Relaxed structures: NiGa on InAs(001)

The contact is strained to fit the semiconductor's face, in one or more orientations, and the learned potential PET-MAD chose the terminations. DFT then relaxed each cell, with the semiconductor's middle held.

A periodic cell with two interfaces (As35Ga36In32Ni38), relaxed in r2SCAN:
141
Lattice="8.6379 0 0 0 8.6379 0 -2.8374 -1.4347 37.3418" pbc="T T T"
In 2.159 2.159 0.763
In 6.478 2.159 0.763
In 2.159 6.478 0.763
In 6.478 6.478 0.763
As 2.16 0 2.291
As 6.478 0 2.291
As 2.16 4.319 2.291
As 6.478 4.319 2.291
In 0 0 3.817
In 4.319 0 3.817
In 0 4.319 3.817
In 4.319 4.319 3.817
As 0 2.159 5.344
As 4.319 2.159 5.344
As 0 6.478 5.344
As 4.319 6.478 5.344
In 2.157 2.13 6.868
In 6.479 2.09 6.871
In 2.157 6.518 6.867
In 6.479 6.548 6.87
As 1.923 4.325 8.33
As 6.286 4.32 8.299
As 2.461 0.006 8.443
As 6.901 -0.002 8.459
In 4.102 4.325 9.766
In 4.721 0.013 9.945
In -0.25 4.32 9.872
In 0.549 0.005 10.265
As -0.634 2.211 11.421
As 3.504 2.214 11.414
As -0.626 6.436 11.42
As 3.515 6.44 11.417
Ni 5.72 1.683 11.784
Ni 5.734 6.964 11.786
Ni 4.334 4.325 12.421
Ni 1.492 1.387 12.465
Ni 1.499 7.257 12.474
Ga 5.8 0.004 13.58
Ga 2.953 0.005 13.803
Ga 0.037 2.895 13.764
Ga 2.889 2.922 13.847
Ga 5.821 2.895 13.785
Ga 2.889 5.725 13.847
Ga 0.04 5.751 13.765
Ga 5.823 5.752 13.784
Ga 0.064 0.001 13.876
Ni 7.184 1.395 15.216
Ni 4.381 4.33 15.213
Ni 7.285 4.328 15.163
Ni 1.499 7.131 15.25
Ni 7.181 7.24 15.232
Ni 4.39 1.375 15.278
Ni 1.497 1.517 15.251
Ni 1.411 4.318 15.259
Ni 4.392 7.261 15.29
Ga 5.807 2.877 16.644
Ga 0.065 0.009 16.654
Ga 2.884 0.008 16.663
Ga 5.815 0.008 16.707
Ga 0.005 2.855 16.654
Ga 2.951 2.89 16.657
Ga 2.951 5.748 16.662
Ga 0.006 5.783 16.657
Ga 5.808 5.76 16.659
Ni -1.376 1.446 18.118
Ni 4.34 1.437 18.125
Ni 1.488 1.483 18.091
Ni -1.375 4.313 18.081
Ni 1.465 4.313 18.053
Ni 4.362 4.313 18.093
Ni 1.489 7.167 18.058
Ni 4.345 7.214 18.126
Ni 7.258 7.206 18.116
Ga 0.094 -0.012 19.537
Ga 2.866 -0.013 19.546
Ga 5.81 0.01 19.538
Ga 5.811 2.884 19.52
Ga 0.081 5.764 19.545
Ga 2.883 5.756 19.544
Ga 5.81 5.752 19.52
Ga 0.079 2.89 19.56
Ga 2.882 2.897 19.558
Ni -1.336 1.431 20.926
Ni 4.308 1.43 20.908
Ni -1.347 4.331 20.923
Ni 4.325 4.327 20.904
Ni -1.367 7.2 20.947
Ni 4.338 7.203 20.934
Ni 1.482 1.43 21.022
Ni 1.477 4.343 21.034
Ni 1.479 7.192 21.077
Ga 5.8 -0.051 22.319
Ga 5.804 2.879 22.263
Ga 5.8 5.816 22.328
Ga 0.027 -0.072 22.483
Ga 2.943 -0.072 22.477
Ga 0.111 2.879 22.506
Ga 2.856 2.884 22.501
Ga 0.025 5.829 22.481
Ga 2.946 5.824 22.472
Ni -1.405 1.437 23.666
Ni 4.373 1.442 23.665
Ni -1.401 4.322 23.67
Ni 4.374 4.319 23.669
Ni 1.487 1.287 23.777
Ni 1.484 4.468 23.79
As 5.801 -0.055 24.887
As 5.802 5.807 24.901
As 5.805 2.884 25.005
In -0.102 0.792 25.85
In 3.065 0.793 25.849
In -0.1 4.969 25.858
In 3.069 4.967 25.855
As -0.545 7.201 27.326
As 3.509 7.201 27.323
As -0.59 2.878 27.489
As 3.554 2.878 27.488
In 5.802 7.201 28.767
In 5.802 2.881 28.927
In 1.483 7.2 28.995
In 1.482 2.879 29.078
As 5.8 0.683 30.422
As 5.8 5.081 30.421
As 1.482 0.699 30.532
As 1.482 5.062 30.53
In -0.678 0.725 31.997
In 3.641 0.725 31.997
In -0.678 5.044 31.997
In 3.641 5.044 31.997
As -0.678 2.884 33.524
As 3.641 2.884 33.524
As -0.678 7.203 33.524
As 3.641 7.203 33.524
In 1.482 2.884 35.051
In 5.801 2.884 35.051
In 1.482 7.203 35.051
In 5.801 7.203 35.051
As 1.482 0.725 36.578
As 5.801 0.725 36.578
As 1.482 5.044 36.578
As 5.801 5.044 36.578

A periodic cell with two interfaces (As16Ga25In16Ni22), relaxed in r2SCAN:
79
Lattice="4.319 4.319 0 -4.319 4.319 0 0.7471 3.4077 40.0579" pbc="T T T"
In -2.159 6.478 0.763
In 2.159 6.478 0.763
As -2.16 4.319 2.291
As 2.159 4.319 2.291
In 0 4.319 3.817
In 0 8.638 3.817
As 0 2.16 5.344
As 0 6.478 5.344
In 2.134 6.495 6.829
In -2.129 6.491 6.914
As -2.129 4.265 8.402
As 2.163 4.398 8.399
In 0.028 8.926 9.946
In 0.037 3.924 9.961
As -0.742 6.498 10.903
Ni 0.933 2.063 11.607
Ga 3.428 5.511 12.835
Ga -0.022 3.84 12.905
Ga -2.612 4.627 12.946
Ga 0.773 6.411 12.928
Ga -1.718 7.265 13.083
Ni 0.793 2.043 14.44
Ni 1.744 4.746 14.402
Ni 2.548 7.266 14.357
Ni -0.039 8.092 14.622
Ni -0.845 5.486 14.656
Ga -0.02 3.728 16.075
Ga -2.63 4.657 16.099
Ga 3.438 5.562 16.092
Ga 0.905 6.392 16.096
Ga -1.807 7.259 16.082
Ni -0.863 5.492 17.559
Ni 1.714 4.667 17.676
Ni -0.043 8.106 17.655
Ni 0.838 2.096 17.764
Ni 2.559 7.236 17.785
Ga -2.592 4.677 19.241
Ga -0.009 3.847 19.282
Ga 3.422 5.497 19.269
Ga 0.796 6.359 19.266
Ga -1.725 7.225 19.272
Ni -3.482 6.375 20.767
Ni 2.554 7.263 20.756
Ni -0.016 8.108 20.807
Ni 1.722 4.67 20.915
Ni -0.875 5.512 20.972
Ga -0.037 3.721 22.441
Ga 3.482 5.548 22.439
Ga 0.871 6.442 22.434
Ga -1.76 7.25 22.447
Ga 1.666 8.969 22.457
Ni 1.747 4.704 23.891
Ni -0.85 5.5 23.892
Ni -3.481 6.349 24.093
Ni 2.483 7.28 24.165
Ni -0.04 8.095 24.152
Ga -0.047 3.838 25.463
Ga 3.389 5.513 25.642
Ga 0.809 6.328 25.61
Ga -1.722 7.246 25.57
Ga 1.717 8.981 25.692
Ni -3.469 6.483 26.924
As 0.736 4.82 27.634
In -1.697 5.585 28.589
In 3.317 5.589 28.578
As -1.336 7.744 30.136
As 2.812 7.715 30.135
In 0.737 3.446 31.578
In 0.735 7.679 31.751
As 0.746 5.519 33.218
As 0.75 9.92 33.163
In -1.412 5.567 34.713
In 2.907 5.567 34.713
As -1.412 7.727 36.24
As 2.907 7.727 36.24
In 0.747 3.408 37.767
In 0.747 7.727 37.767
As 0.747 5.567 39.294
As 0.747 9.886 39.294

A periodic cell with two interfaces (As30Ga42In32Ni40), relaxed in r2SCAN:
144
Lattice="8.6379 0 0 0 8.6379 0 2.2404 -0.7174 37.9992" pbc="T T T"
In 2.159 2.159 0.764
In 6.478 2.159 0.764
In 2.159 6.478 0.764
In 6.478 6.478 0.764
As 2.159 0 2.291
As 6.478 0 2.291
As 2.159 4.319 2.291
As 6.478 4.319 2.291
In 4.319 0 3.817
In 8.638 0 3.817
In 4.319 4.319 3.817
In 8.638 4.319 3.817
As 4.319 2.16 5.344
As 8.638 2.16 5.344
As 4.319 6.478 5.344
As 8.638 6.478 5.344
In 2.163 2.162 6.823
In 6.482 2.162 6.824
In 2.158 6.484 6.933
In 6.477 6.484 6.933
As 2.141 0.084 8.417
As 6.46 0.084 8.417
As 2.141 4.245 8.415
As 6.46 4.244 8.415
In 4.285 0.549 9.944
In 8.604 0.549 9.944
In 4.284 3.787 9.945
In 8.603 3.787 9.945
As 4.828 6.49 10.729
As 9.147 6.49 10.729
Ni 4.284 2.163 12.086
Ni 8.603 2.163 12.086
Ga 2.448 6.482 12.203
Ga 6.767 6.482 12.203
Ga 2.132 0.822 12.329
Ga 6.451 0.822 12.329
Ga 2.149 3.507 12.343
Ga 6.468 3.507 12.343
Ni 4.245 4.782 12.371
Ni 8.564 4.782 12.371
Ni 4.216 8.194 12.379
Ni 8.535 8.194 12.379
Ga 4.494 6.475 14.21
Ga 8.813 6.475 14.21
Ga 4.559 3.546 14.349
Ga 8.878 3.546 14.349
Ni 2.265 5.055 14.261
Ni 6.584 5.055 14.261
Ni 2.268 7.919 14.268
Ni 6.587 7.919 14.268
Ga 4.573 0.797 14.361
Ga 8.892 0.797 14.361
Ni 2.538 2.155 14.448
Ni 6.857 2.155 14.448
Ga 2.521 0.685 16.342
Ga 6.839 0.685 16.342
Ga 2.514 3.653 16.327
Ga 6.833 3.653 16.327
Ni 4.736 5.08 16.311
Ni 9.055 5.08 16.311
Ga 2.549 6.472 16.284
Ga 6.868 6.472 16.284
Ni 4.731 7.861 16.278
Ni 9.05 7.861 16.278
Ni 4.669 2.189 16.384
Ni 8.988 2.189 16.384
Ga 4.705 0.675 18.307
Ga 9.024 0.675 18.307
Ni 2.443 2.191 18.294
Ni 6.762 2.192 18.294
Ni 2.583 5.058 18.337
Ni 6.902 5.058 18.337
Ga 4.755 6.499 18.329
Ga 9.074 6.499 18.329
Ni 2.701 7.879 18.288
Ni 7.02 7.879 18.288
Ga 4.654 3.626 18.355
Ga 8.973 3.626 18.355
Ga 2.378 0.692 20.292
Ga 6.697 0.692 20.292
Ni 4.583 2.076 20.279
Ni 8.902 2.076 20.279
Ni 4.529 5.121 20.328
Ni 8.849 5.121 20.328
Ga 2.357 6.52 20.313
Ga 6.676 6.52 20.313
Ga 2.377 3.594 20.35
Ga 6.697 3.594 20.35
Ni 4.47 7.927 20.411
Ni 8.789 7.927 20.411
Ga 4.43 3.578 22.19
Ga 8.749 3.578 22.19
Ni 2.236 2.045 22.312
Ni 6.555 2.045 22.312
Ni 2.214 5.145 22.288
Ni 6.533 5.145 22.288
Ga 4.413 0.667 22.42
Ga 8.732 0.667 22.42
Ga 4.403 6.55 22.436
Ga 8.722 6.55 22.436
Ni 2.236 7.923 22.363
Ni 6.555 7.923 22.363
Ni 4.383 2.261 24.145
Ni 8.702 2.261 24.145
Ni 4.373 4.927 24.128
Ni 8.692 4.927 24.128
Ga 2.23 3.603 24.27
Ga 6.548 3.603 24.27
Ga 2.242 0.72 24.46
Ga 6.561 0.72 24.46
Ga 2.234 6.467 24.466
Ga 6.552 6.467 24.466
In 4.402 1.374 26.48
In 8.72 1.374 26.48
In 4.405 5.803 26.471
In 8.724 5.803 26.471
As 4.401 3.593 28.036
As 8.72 3.593 28.036
As 4.399 7.907 28.071
As 8.718 7.907 28.071
In 2.241 3.596 29.577
In 6.56 3.596 29.577
In 2.24 7.913 29.614
In 6.559 7.913 29.614
As 2.24 1.444 31.126
As 6.559 1.444 31.126
As 2.24 5.748 31.128
As 6.559 5.748 31.128
In 4.4 1.442 32.655
In 8.719 1.442 32.655
In 4.4 5.761 32.655
In 8.719 5.761 32.655
As 4.4 3.602 34.182
As 8.719 3.602 34.182
As 4.4 7.921 34.182
As 8.719 7.921 34.182
In 2.24 3.602 35.709
In 6.559 3.602 35.709
In 2.24 7.921 35.709
In 6.559 7.921 35.709
As 2.24 1.442 37.236
As 6.559 1.442 37.236
As 2.24 5.761 37.236
As 6.559 5.761 37.236

A periodic cell with two interfaces (As18Ga20In16Ni20), relaxed in r2SCAN:
74
Lattice="4.319 4.319 0 -4.319 4.319 0 0.0051 0.0303 40.0233" pbc="T T T"
In -2.16 2.16 0.763
In 2.16 2.16 0.763
As -2.16 4.319 2.291
As 2.159 4.319 2.291
In 0 4.319 3.817
In 0 8.638 3.817
As 0 2.16 5.344
As 0 6.478 5.344
In -2.16 6.481 6.872
In 2.159 6.481 6.872
As -2.162 4.322 8.397
As 2.157 4.322 8.397
In -0.003 4.323 9.932
In 4.316 4.323 9.932
As -0.005 2.163 11.461
As -0.004 6.482 11.461
Ni 2.154 2.169 12.716
Ni 2.154 6.488 12.716
Ga -2.162 4.33 13.846
Ga 2.157 4.33 13.846
Ga -0.009 2.18 13.959
Ga -0.009 6.499 13.959
Ni 0.001 0.021 15.333
Ni 2.145 2.167 15.299
Ni 0.001 4.34 15.333
Ni 2.145 6.486 15.299
Ga -0.011 2.179 16.62
Ga -2.16 4.33 16.58
Ga 2.159 4.33 16.58
Ga -0.011 6.498 16.62
Ni 2.148 2.172 17.92
Ni 2.148 6.491 17.92
Ni 0 0.019 17.985
Ni 0 4.338 17.985
Ga -0.011 2.177 19.261
Ga -2.16 4.333 19.261
Ga 2.159 4.333 19.261
Ga -0.011 6.496 19.261
Ni 2.148 2.174 20.537
Ni 2.148 6.493 20.537
Ni 0.001 0.018 20.602
Ni 0.001 4.337 20.602
Ga -0.012 2.177 21.899
Ga -2.157 4.335 21.94
Ga 2.162 4.335 21.94
Ga -0.012 6.496 21.899
Ni 2.144 2.176 23.185
Ni -4.312 4.337 23.218
Ni 0.007 4.337 23.218
Ni 2.144 6.495 23.186
Ga -0.014 2.178 24.555
Ga -0.015 6.497 24.555
Ga -2.16 4.336 24.669
Ga 2.159 4.336 24.669
Ni 0.001 4.338 25.797
Ni 4.32 4.338 25.797
As 0.008 2.18 27.05
As 0.008 6.499 27.05
In -2.151 2.181 28.576
In -2.151 6.5 28.576
As -2.154 4.341 30.108
As 2.165 4.341 30.108
In 0.006 0.026 31.63
In 0.006 4.345 31.63
As 0.005 2.186 33.155
As 0.005 6.505 33.155
In -2.154 2.19 34.679
In 2.165 2.19 34.679
As -2.154 4.349 36.206
As 2.165 4.349 36.206
In 0.005 0.03 37.733
In 0.005 4.349 37.733
As 0.005 2.19 39.26
As 0.005 6.509 39.26
